Relaxed crystal structures

AlHf4N5 (P3m1), relaxed in r2SCAN:
{"group": "P3m1", "cell": {"a": 3.179, "c": 13.189}, "sites": [["N", "1a", 0, 0, 0], ["Hf", "1c", "2/3", "1/3", 0.086], ["N", "1b", "1/3", "2/3", 0.1855], ["Hf", "1a", 0, 0, 0.2855], ["N", "1c", "2/3", "1/3", 0.3868], ["Hf", "1b", "1/3", "2/3", 0.4883], ["N", "1a", 0, 0, 0.5833], ["Hf", "1c", "2/3", "1/3", 0.6807], ["N", "1b", "1/3", "2/3", 0.8065], ["Al", "1a", 0, 0, 0.8638]]}

Li8AlN (P3m1), relaxed in r2SCAN:
{"group": "P3m1", "cell": {"a": 3.063, "c": 45.465}, "sites": [["N", "1a", 0, 0, 0], ["Al", "1b", "1/3", "2/3", 0.0149], ["N", "1b", "1/3", "2/3", 0.0567], ["Al", "1a", 0, 0, 0.071], ["Li", "1c", "2/3", "1/3", 0.1278], ["Li", "1b", "1/3", "2/3", 0.1842], ["Li", "1a", 0, 0, 0.2397], ["Li", "1c", "2/3", "1/3", 0.2953], ["Li", "1b", "1/3", "2/3", 0.3511], ["Li", "1a", 0, 0, 0.4068], ["Li", "1c", "2/3", "1/3", 0.4625], ["Li", "1b", "1/3", "2/3", 0.5182], ["Li", "1a", 0, 0, 0.574], ["Li", "1c", "2/3", "1/3", 0.6297], ["Li", "1b", "1/3", "2/3", 0.6855], ["Li", "1a", 0, 0, 0.7411], ["Li", "1c", "2/3", "1/3", 0.7968], ["Li", "1b", "1/3", "2/3", 0.8526], ["Li", "1a", 0, 0, 0.9085], ["Li", "1c", "2/3", "1/3", 0.9721]]}

Li8AlN (P3m1), no spin, relaxed in r2SCAN:
{"group": "P3m1", "cell": {"a": 3.057, "c": 45.953}, "sites": [["N", "1a", 0, 0, 0], ["Al", "1b", "1/3", "2/3", 0.0145], ["N", "1b", "1/3", "2/3", 0.056], ["Al", "1a", 0, 0, 0.0698], ["Li", "1a", 0, 0, 0.134], ["Li", "1b", "1/3", "2/3", 0.1908], ["Li", "1a", 0, 0, 0.2464], ["Li", "1c", "2/3", "1/3", 0.3017], ["Li", "1b", "1/3", "2/3", 0.357], ["Li", "1a", 0, 0, 0.4123], ["Li", "1c", "2/3", "1/3", 0.4675], ["Li", "1b", "1/3", "2/3", 0.5226], ["Li", "1a", 0, 0, 0.5778], ["Li", "1c", "2/3", "1/3", 0.633], ["Li", "1b", "1/3", "2/3", 0.6882], ["Li", "1a", 0, 0, 0.7434], ["Li", "1c", "2/3", "1/3", 0.7986], ["Li", "1b", "1/3", "2/3", 0.854], ["Li", "1a", 0, 0, 0.9095], ["Li", "1c", "2/3", "1/3", 0.9718]]}

Li15Al2N2 (P3m1), relaxed in r2SCAN:
{"group": "P3m1", "cell": {"a": 3.085, "c": 85.477}, "sites": [["N", "1a", 0, 0, 0], ["Al", "1b", "1/3", "2/3", 0.0078], ["N", "1b", "1/3", "2/3", 0.03], ["Al", "1a", 0, 0, 0.037], ["N", "1a", 0, 0, 0.0592], ["Al", "1b", "1/3", "2/3", 0.0662], ["N", "1b", "1/3", "2/3", 0.0885], ["Al", "1a", 0, 0, 0.0959], ["Li", "1b", "1/3", "2/3", 0.1233], ["Li", "1a", 0, 0, 0.153], ["Li", "1c", "2/3", "1/3", 0.1824], ["Li", "1b", "1/3", "2/3", 0.2119], ["Li", "1a", 0, 0, 0.2414], ["Li", "1c", "2/3", "1/3", 0.271], ["Li", "1b", "1/3", "2/3", 0.3005], ["Li", "1a", 0, 0, 0.3302], ["Li", "1c", "2/3", "1/3", 0.3597], ["Li", "1b", "1/3", "2/3", 0.3893], ["Li", "1a", 0, 0, 0.4189], ["Li", "1c", "2/3", "1/3", 0.4485], ["Li", "1b", "1/3", "2/3", 0.4781], ["Li", "1a", 0, 0, 0.5076], ["Li", "1c", "2/3", "1/3", 0.5371], ["Li", "1b", "1/3", "2/3", 0.5667], ["Li", "1a", 0, 0, 0.5963], ["Li", "1c", "2/3", "1/3", 0.6258], ["Li", "1b", "1/3", "2/3", 0.6555], ["Li", "1a", 0, 0, 0.685], ["Li", "1c", "2/3", "1/3", 0.7146], ["Li", "1b", "1/3", "2/3", 0.7442], ["Li", "1a", 0, 0, 0.7737], ["Li", "1c", "2/3", "1/3", 0.8034], ["Li", "1b", "1/3", "2/3", 0.8329], ["Li", "1a", 0, 0, 0.8625], ["Li", "1c", "2/3", "1/3", 0.8921], ["Li", "1b", "1/3", "2/3", 0.9217], ["Li", "1a", 0, 0, 0.9513], ["Li", "1c", "2/3", "1/3", 0.9851]]}

Li15Al2N2 (P3m1), relaxed in PBEsol:
{"group": "P3m1", "cell": {"a": 3.079, "c": 83.897}, "sites": [["N", "1a", 0, 0, 0], ["Al", "1b", "1/3", "2/3", 0.0081], ["N", "1b", "1/3", "2/3", 0.0307], ["Al", "1a", 0, 0, 0.038], ["N", "1a", 0, 0, 0.0606], ["Al", "1b", "1/3", "2/3", 0.0679], ["N", "1b", "1/3", "2/3", 0.0906], ["Al", "1a", 0, 0, 0.0983], ["Li", "1b", "1/3", "2/3", 0.1249], ["Li", "1a", 0, 0, 0.1539], ["Li", "1c", "2/3", "1/3", 0.183], ["Li", "1b", "1/3", "2/3", 0.2123], ["Li", "1a", 0, 0, 0.2419], ["Li", "1c", "2/3", "1/3", 0.2715], ["Li", "1b", "1/3", "2/3", 0.301], ["Li", "1a", 0, 0, 0.3306], ["Li", "1c", "2/3", "1/3", 0.3602], ["Li", "1b", "1/3", "2/3", 0.3897], ["Li", "1a", 0, 0, 0.4193], ["Li", "1c", "2/3", "1/3", 0.4489], ["Li", "1b", "1/3", "2/3", 0.4785], ["Li", "1a", 0, 0, 0.5081], ["Li", "1c", "2/3", "1/3", 0.5377], ["Li", "1b", "1/3", "2/3", 0.5672], ["Li", "1a", 0, 0, 0.5968], ["Li", "1c", "2/3", "1/3", 0.6264], ["Li", "1b", "1/3", "2/3", 0.656], ["Li", "1a", 0, 0, 0.6855], ["Li", "1c", "2/3", "1/3", 0.715], ["Li", "1b", "1/3", "2/3", 0.7446], ["Li", "1a", 0, 0, 0.7741], ["Li", "1c", "2/3", "1/3", 0.8037], ["Li", "1b", "1/3", "2/3", 0.8333], ["Li", "1a", 0, 0, 0.8629], ["Li", "1c", "2/3", "1/3", 0.8925], ["Li", "1b", "1/3", "2/3", 0.922], ["Li", "1a", 0, 0, 0.9515], ["Li", "1c", "2/3", "1/3", 0.985]]}

Mg15Al2N2 (P3m1), relaxed in r2SCAN:
{"group": "P3m1", "cell": {"a": 3.137, "c": 87.797}, "sites": [["N", "1a", 0, 0, 0], ["Al", "1b", "1/3", "2/3", 0.0074], ["N", "1b", "1/3", "2/3", 0.0289], ["Al", "1a", 0, 0, 0.0356], ["N", "1a", 0, 0, 0.0571], ["Al", "1b", "1/3", "2/3", 0.0639], ["N", "1b", "1/3", "2/3", 0.0855], ["Al", "1a", 0, 0, 0.0927], ["Mg", "1b", "1/3", "2/3", 0.1212], ["Mg", "1c", "2/3", "1/3", 0.1512], ["Mg", "1b", "1/3", "2/3", 0.1809], ["Mg", "1c", "2/3", "1/3", 0.2105], ["Mg", "1b", "1/3", "2/3", 0.2403], ["Mg", "1c", "2/3", "1/3", 0.27], ["Mg", "1b", "1/3", "2/3", 0.2997], ["Mg", "1c", "2/3", "1/3", 0.3295], ["Mg", "1b", "1/3", "2/3", 0.3592], ["Mg", "1c", "2/3", "1/3", 0.3889], ["Mg", "1b", "1/3", "2/3", 0.4186], ["Mg", "1c", "2/3", "1/3", 0.4483], ["Mg", "1b", "1/3", "2/3", 0.478], ["Mg", "1c", "2/3", "1/3", 0.5077], ["Mg", "1b", "1/3", "2/3", 0.5374], ["Mg", "1c", "2/3", "1/3", 0.567], ["Mg", "1b", "1/3", "2/3", 0.5967], ["Mg", "1c", "2/3", "1/3", 0.6263], ["Mg", "1b", "1/3", "2/3", 0.656], ["Mg", "1c", "2/3", "1/3", 0.6856], ["Mg", "1b", "1/3", "2/3", 0.7153], ["Mg", "1c", "2/3", "1/3", 0.745], ["Mg", "1b", "1/3", "2/3", 0.7747], ["Mg", "1c", "2/3", "1/3", 0.8043], ["Mg", "1b", "1/3", "2/3", 0.8341], ["Mg", "1c", "2/3", "1/3", 0.8638], ["Mg", "1b", "1/3", "2/3", 0.8934], ["Mg", "1c", "2/3", "1/3", 0.9228], ["Mg", "1b", "1/3", "2/3", 0.9522], ["Mg", "1c", "2/3", "1/3", 0.9806]]}

AlTi4N5 (P3m1), relaxed in r2SCAN:
{"group": "P3m1", "cell": {"a": 3.013, "c": 86.089}, "sites": [["N", "1a", 0, 0, 0], ["Ti", "1c", "2/3", "1/3", 0.0118], ["N", "1b", "1/3", "2/3", 0.0266], ["Ti", "1a", 0, 0, 0.0408], ["N", "1c", "2/3", "1/3", 0.0549], ["Ti", "1b", "1/3", "2/3", 0.0689], ["N", "1a", 0, 0, 0.0831], ["Ti", "1c", "2/3", "1/3", 0.0972], ["N", "1b", "1/3", "2/3", 0.1114], ["Ti", "1a", 0, 0, 0.1255], ["N", "1c", "2/3", "1/3", 0.1396], ["Ti", "1b", "1/3", "2/3", 0.1537], ["N", "1a", 0, 0, 0.1679], ["Ti", "1c", "2/3", "1/3", 0.182], ["N", "1b", "1/3", "2/3", 0.1961], ["Ti", "1a", 0, 0, 0.2103], ["N", "1c", "2/3", "1/3", 0.2244], ["Ti", "1b", "1/3", "2/3", 0.2385], ["N", "1a", 0, 0, 0.2526], ["Ti", "1c", "2/3", "1/3", 0.2668], ["N", "1b", "1/3", "2/3", 0.2809], ["Ti", "1a", 0, 0, 0.295], ["N", "1c", "2/3", "1/3", 0.3092], ["Ti", "1b", "1/3", "2/3", 0.3233], ["N", "1a", 0, 0, 0.3374], ["Ti", "1c", "2/3", "1/3", 0.3515], ["N", "1b", "1/3", "2/3", 0.3657], ["Ti", "1a", 0, 0, 0.3798], ["N", "1c", "2/3", "1/3", 0.3939], ["Ti", "1b", "1/3", "2/3", 0.408], ["N", "1a", 0, 0, 0.4222], ["Ti", "1c", "2/3", "1/3", 0.4363], ["N", "1b", "1/3", "2/3", 0.4504], ["Ti", "1a", 0, 0, 0.4645], ["N", "1c", "2/3", "1/3", 0.4787], ["Ti", "1b", "1/3", "2/3", 0.4928], ["N", "1a", 0, 0, 0.5069], ["Ti", "1c", "2/3", "1/3", 0.5211], ["N", "1b", "1/3", "2/3", 0.5352], ["Ti", "1a", 0, 0, 0.5493], ["N", "1c", "2/3", "1/3", 0.5635], ["Ti", "1b", "1/3", "2/3", 0.5776], ["N", "1a", 0, 0, 0.5917], ["Ti", "1c", "2/3", "1/3", 0.6058], ["N", "1b", "1/3", "2/3", 0.62], ["Ti", "1a", 0, 0, 0.6341], ["N", "1c", "2/3", "1/3", 0.6482], ["Ti", "1b", "1/3", "2/3", 0.6623], ["N", "1a", 0, 0, 0.6765], ["Ti", "1c", "2/3", "1/3", 0.6907], ["N", "1b", "1/3", "2/3", 0.7048], ["Ti", "1a", 0, 0, 0.7186], ["N", "1c", "2/3", "1/3", 0.733], ["Ti", "1b", "1/3", "2/3", 0.7476], ["N", "1a", 0, 0, 0.7613], ["Ti", "1c", "2/3", "1/3", 0.7742], ["N", "1b", "1/3", "2/3", 0.7935], ["Al", "1a", 0, 0, 0.8018], ["N", "1a", 0, 0, 0.8235], ["Al", "1b", "1/3", "2/3", 0.8312], ["N", "1b", "1/3", "2/3", 0.8529], ["Al", "1a", 0, 0, 0.8606], ["N", "1a", 0, 0, 0.8823], ["Al", "1b", "1/3", "2/3", 0.8901], ["N", "1b", "1/3", "2/3", 0.9118], ["Al", "1a", 0, 0, 0.9195], ["N", "1a", 0, 0, 0.9412], ["Al", "1b", "1/3", "2/3", 0.949], ["N", "1b", "1/3", "2/3", 0.9707], ["Al", "1a", 0, 0, 0.9784]]}

Li63Al8N8 (P3m1), relaxed in r2SCAN:
{"group": "P3m1", "cell": {"a": 3.095, "c": 178.401}, "sites": [["N", "1a", 0, 0, 0], ["Al", "1b", "1/3", "2/3", 0.0037], ["N", "1b", "1/3", "2/3", 0.0143], ["Al", "1a", 0, 0, 0.0177], ["N", "1a", 0, 0, 0.0283], ["Al", "1b", "1/3", "2/3", 0.0316], ["N", "1b", "1/3", "2/3", 0.0423], ["Al", "1a", 0, 0, 0.0456], ["N", "1a", 0, 0, 0.0563], ["Al", "1b", "1/3", "2/3", 0.0596], ["N", "1b", "1/3", "2/3", 0.0702], ["Al", "1a", 0, 0, 0.0736], ["N", "1a", 0, 0, 0.0842], ["Al", "1b", "1/3", "2/3", 0.0876], ["N", "1b", "1/3", "2/3", 0.0982], ["Al", "1a", 0, 0, 0.1018], ["Li", "1b", "1/3", "2/3", 0.1146], ["Li", "1a", 0, 0, 0.1285], ["Li", "1c", "2/3", "1/3", 0.1425], ["Li", "1b", "1/3", "2/3", 0.1565], ["Li", "1a", 0, 0, 0.1706], ["Li", "1c", "2/3", "1/3", 0.1848], ["Li", "1b", "1/3", "2/3", 0.1989], ["Li", "1a", 0, 0, 0.2131], ["Li", "1c", "2/3", "1/3", 0.2272], ["Li", "1b", "1/3", "2/3", 0.2413], ["Li", "1a", 0, 0, 0.2555], ["Li", "1c", "2/3", "1/3", 0.2696], ["Li", "1b", "1/3", "2/3", 0.2838], ["Li", "1a", 0, 0, 0.2979], ["Li", "1c", "2/3", "1/3", 0.312], ["Li", "1b", "1/3", "2/3", 0.3262], ["Li", "1a", 0, 0, 0.3403], ["Li", "1c", "2/3", "1/3", 0.3545], ["Li", "1b", "1/3", "2/3", 0.3686], ["Li", "1a", 0, 0, 0.3828], ["Li", "1c", "2/3", "1/3", 0.3969], ["Li", "1b", "1/3", "2/3", 0.411], ["Li", "1a", 0, 0, 0.4252], ["Li", "1c", "2/3", "1/3", 0.4393], ["Li", "1b", "1/3", "2/3", 0.4534], ["Li", "1a", 0, 0, 0.4676], ["Li", "1c", "2/3", "1/3", 0.4817], ["Li", "1b", "1/3", "2/3", 0.4959], ["Li", "1a", 0, 0, 0.51], ["Li", "1c", "2/3", "1/3", 0.5242], ["Li", "1b", "1/3", "2/3", 0.5383], ["Li", "1a", 0, 0, 0.5524], ["Li", "1c", "2/3", "1/3", 0.5666], ["Li", "1b", "1/3", "2/3", 0.5807], ["Li", "1a", 0, 0, 0.5949], ["Li", "1c", "2/3", "1/3", 0.609], ["Li", "1b", "1/3", "2/3", 0.6231], ["Li", "1a", 0, 0, 0.6373], ["Li", "1c", "2/3", "1/3", 0.6514], ["Li", "1b", "1/3", "2/3", 0.6656], ["Li", "1a", 0, 0, 0.6797], ["Li", "1c", "2/3", "1/3", 0.6939], ["Li", "1b", "1/3", "2/3", 0.708], ["Li", "1a", 0, 0, 0.7222], ["Li", "1c", "2/3", "1/3", 0.7363], ["Li", "1b", "1/3", "2/3", 0.7504], ["Li", "1a", 0, 0, 0.7646], ["Li", "1c", "2/3", "1/3", 0.7787], ["Li", "1b", "1/3", "2/3", 0.7928], ["Li", "1a", 0, 0, 0.807], ["Li", "1c", "2/3", "1/3", 0.8211], ["Li", "1b", "1/3", "2/3", 0.8353], ["Li", "1a", 0, 0, 0.8494], ["Li", "1c", "2/3", "1/3", 0.8635], ["Li", "1b", "1/3", "2/3", 0.8777], ["Li", "1a", 0, 0, 0.8918], ["Li", "1c", "2/3", "1/3", 0.906], ["Li", "1b", "1/3", "2/3", 0.9201], ["Li", "1a", 0, 0, 0.9342], ["Li", "1c", "2/3", "1/3", 0.9484], ["Li", "1b", "1/3", "2/3", 0.9625], ["Li", "1a", 0, 0, 0.9767], ["Li", "1c", "2/3", "1/3", 0.9928]]}

CaAlN (P4/nmm), relaxed in r2SCAN:
{"group": "P4/nmm", "origin": 2, "cell": {"a": 3.538, "c": 7.65}, "sites": [["Al", "2c", 0.25, 0.25, 0.0908], ["N", "2c", 0.25, 0.25, 0.3259], ["Ca", "2c", 0.25, 0.25, 0.6447]]}

Li63Al8N8 (P3m1), relaxed in r2SCAN:
{"group": "P3m1", "cell": {"a": 3.121, "c": 174.231}, "sites": [["N", "1a", 0, 0, 0], ["Al", "1b", "1/3", "2/3", 0.0037], ["N", "1b", "1/3", "2/3", 0.0146], ["Al", "1a", 0, 0, 0.018], ["N", "1a", 0, 0, 0.0289], ["Al", "1b", "1/3", "2/3", 0.0322], ["N", "1b", "1/3", "2/3", 0.0431], ["Al", "1a", 0, 0, 0.0465], ["N", "1a", 0, 0, 0.0574], ["Al", "1b", "1/3", "2/3", 0.0607], ["N", "1b", "1/3", "2/3", 0.0716], ["Al", "1a", 0, 0, 0.075], ["N", "1a", 0, 0, 0.0859], ["Al", "1b", "1/3", "2/3", 0.0893], ["N", "1b", "1/3", "2/3", 0.1002], ["Li", "1a", 0, 0, 0.0979], ["Li", "1c", "2/3", "1/3", 0.1035], ["Li", "1a", 0, 0, 0.113], ["Al", "1c", "2/3", "1/3", 0.1255], ["Li", "1b", "1/3", "2/3", 0.1384], ["Li", "1a", 0, 0, 0.1532], ["Li", "1c", "2/3", "1/3", 0.1678], ["Li", "1b", "1/3", "2/3", 0.1823], ["Li", "1a", 0, 0, 0.1967], ["Li", "1c", "2/3", "1/3", 0.2111], ["Li", "1b", "1/3", "2/3", 0.2255], ["Li", "1a", 0, 0, 0.24], ["Li", "1c", "2/3", "1/3", 0.2544], ["Li", "1b", "1/3", "2/3", 0.2688], ["Li", "1a", 0, 0, 0.2833], ["Li", "1c", "2/3", "1/3", 0.2977], ["Li", "1b", "1/3", "2/3", 0.3122], ["Li", "1a", 0, 0, 0.3266], ["Li", "1c", "2/3", "1/3", 0.341], ["Li", "1b", "1/3", "2/3", 0.3555], ["Li", "1a", 0, 0, 0.3699], ["Li", "1c", "2/3", "1/3", 0.3843], ["Li", "1b", "1/3", "2/3", 0.3988], ["Li", "1a", 0, 0, 0.4132], ["Li", "1c", "2/3", "1/3", 0.4277], ["Li", "1b", "1/3", "2/3", 0.4421], ["Li", "1a", 0, 0, 0.4565], ["Li", "1c", "2/3", "1/3", 0.471], ["Li", "1b", "1/3", "2/3", 0.4854], ["Li", "1a", 0, 0, 0.4998], ["Li", "1c", "2/3", "1/3", 0.5143], ["Li", "1b", "1/3", "2/3", 0.5287], ["Li", "1a", 0, 0, 0.5431], ["Li", "1c", "2/3", "1/3", 0.5576], ["Li", "1b", "1/3", "2/3", 0.572], ["Li", "1a", 0, 0, 0.5865], ["Li", "1c", "2/3", "1/3", 0.6009], ["Li", "1b", "1/3", "2/3", 0.6153], ["Li", "1a", 0, 0, 0.6298], ["Li", "1c", "2/3", "1/3", 0.6442], ["Li", "1b", "1/3", "2/3", 0.6586], ["Li", "1a", 0, 0, 0.6731], ["Li", "1c", "2/3", "1/3", 0.6875], ["Li", "1b", "1/3", "2/3", 0.7019], ["Li", "1a", 0, 0, 0.7164], ["Li", "1c", "2/3", "1/3", 0.7308], ["Li", "1b", "1/3", "2/3", 0.7452], ["Li", "1a", 0, 0, 0.7597], ["Li", "1c", "2/3", "1/3", 0.7741], ["Li", "1b", "1/3", "2/3", 0.7885], ["Li", "1a", 0, 0, 0.803], ["Li", "1c", "2/3", "1/3", 0.8174], ["Li", "1b", "1/3", "2/3", 0.8319], ["Li", "1a", 0, 0, 0.8463], ["Li", "1c", "2/3", "1/3", 0.8607], ["Li", "1b", "1/3", "2/3", 0.8752], ["Li", "1a", 0, 0, 0.8895], ["Li", "1c", "2/3", "1/3", 0.904], ["Li", "1b", "1/3", "2/3", 0.9184], ["Li", "1a", 0, 0, 0.9328], ["Li", "1c", "2/3", "1/3", 0.9473], ["Li", "1b", "1/3", "2/3", 0.9617], ["Li", "1a", 0, 0, 0.9762], ["Li", "1c", "2/3", "1/3", 0.9926]]}

Li15Al2N2 (P3m1), no spin, relaxed in r2SCAN:
{"group": "P3m1", "cell": {"a": 3.124, "c": 84.531}, "sites": [["N", "1a", 0, 0, 0], ["Al", "1b", "1/3", "2/3", 0.0059], ["N", "1b", "1/3", "2/3", 0.029], ["Al", "1a", 0, 0, 0.0346], ["N", "1a", 0, 0, 0.0579], ["Al", "1b", "1/3", "2/3", 0.0635], ["N", "1b", "1/3", "2/3", 0.0868], ["Al", "1a", 0, 0, 0.0928], ["Li", "1b", "1/3", "2/3", 0.1175], ["Li", "1c", "2/3", "1/3", 0.1439], ["Li", "1a", 0, 0, 0.1732], ["Li", "1b", "1/3", "2/3", 0.203], ["Li", "1c", "2/3", "1/3", 0.2327], ["Li", "1a", 0, 0, 0.2626], ["Li", "1b", "1/3", "2/3", 0.2923], ["Li", "1c", "2/3", "1/3", 0.322], ["Li", "1a", 0, 0, 0.3517], ["Li", "1b", "1/3", "2/3", 0.3814], ["Li", "1c", "2/3", "1/3", 0.4111], ["Li", "1a", 0, 0, 0.4408], ["Li", "1b", "1/3", "2/3", 0.4705], ["Li", "1c", "2/3", "1/3", 0.5002], ["Li", "1a", 0, 0, 0.5299], ["Li", "1b", "1/3", "2/3", 0.5596], ["Li", "1c", "2/3", "1/3", 0.5893], ["Li", "1a", 0, 0, 0.619], ["Li", "1b", "1/3", "2/3", 0.6487], ["Li", "1c", "2/3", "1/3", 0.6784], ["Li", "1a", 0, 0, 0.7081], ["Li", "1b", "1/3", "2/3", 0.7378], ["Li", "1c", "2/3", "1/3", 0.7675], ["Li", "1a", 0, 0, 0.7972], ["Li", "1b", "1/3", "2/3", 0.8268], ["Li", "1c", "2/3", "1/3", 0.8565], ["Li", "1a", 0, 0, 0.8863], ["Li", "1b", "1/3", "2/3", 0.916], ["Li", "1c", "2/3", "1/3", 0.9462], ["Li", "1a", 0, 0, 0.9778]]}
